Relaxed surfaces of Fe5Si3 (P63/mcm)

Miller indices refer to the conventional cell with roughly a = 6.7 Å, c = 4.7 Å. A slab's termination, or an adsorbate's site, needn't be the most stable one. Unless it was free, the lattice is the bulk crystal's, which may come from another functional.

A (0001) slab with O added as an adsorbate (Fe40OSi24, net moment 0.4 μB), relaxed in r2SCAN with the first 34 atoms held:
65
Lattice="6.7972 0 0 0 11.5052 0 0 0 23.4816" pbc="T T F"
Fe 0.008 3.856 5.877
Fe 3.407 9.608 5.877
Si 2.767 0.061 6.921
Si 5.379 2.31 6.873
Si 2.053 3.409 6.867
Si 6.166 5.813 6.921
Si 1.98 8.062 6.873
Si 5.451 9.161 6.867
Fe 4.202 4.503 7.223
Fe 1.806 5.741 7.229
Fe 0.804 10.256 7.223
Fe 5.205 11.494 7.229
Fe 0.745 1.262 7.278
Fe 4.144 7.014 7.278
Fe 3.387 1.952 8.009
Fe 6.785 7.705 8.009
Fe 6.793 3.815 8.17
Fe 3.394 9.567 8.17
Fe 1.688 0.011 9.345
Fe 5.985 1.356 9.31
Si 4.775 3.453 9.347
Fe 2.609 4.388 9.308
Si 0.663 5.749 9.349
Fe 5.087 5.763 9.345
Fe 2.586 7.109 9.31
Si 1.376 9.205 9.347
Fe 6.008 10.14 9.308
Si 4.062 11.501 9.349
Si 1.379 2.309 9.373
Si 4.778 8.062 9.373
Fe 3.41 1.94 10.437
Fe 0.012 7.692 10.437
Fe 6.785 3.813 10.545
Fe 3.387 9.565 10.545
Si 2.749 0.003 11.635
Si 5.422 2.3 11.641
Si 2.021 3.452 11.606
Fe 4.218 4.376 11.632
Fe 1.69 5.758 11.638
Si 6.127 5.764 11.597
Fe 4.174 7.106 11.648
Si 5.43 9.205 11.596
Fe 0.835 10.134 11.626
Fe 5.116 11.497 11.594
Fe 0.78 1.343 11.706
Si 2.009 8.062 11.66
Fe 3.397 1.963 12.809
Fe 6.715 7.706 12.894
Fe 0.011 3.836 12.973
Fe 3.482 9.553 12.976
Fe 4.905 5.813 13.646
Fe 6.143 10.399 13.612
Fe 2.668 4.528 13.685
Fe 1.639 0.048 13.762
Fe 5.949 1.348 13.826
Fe 2.572 7.062 13.791
Si 0.633 5.728 14.01
Si 1.466 9.235 14.018
Si 4.048 11.458 14.037
Si 1.335 2.358 14.113
Si 4.808 3.481 14.103
Si 4.632 8.124 14.345
Fe 3.394 1.916 15.103
Fe 0.164 7.688 15.218
O 5.319 8.318 15.828
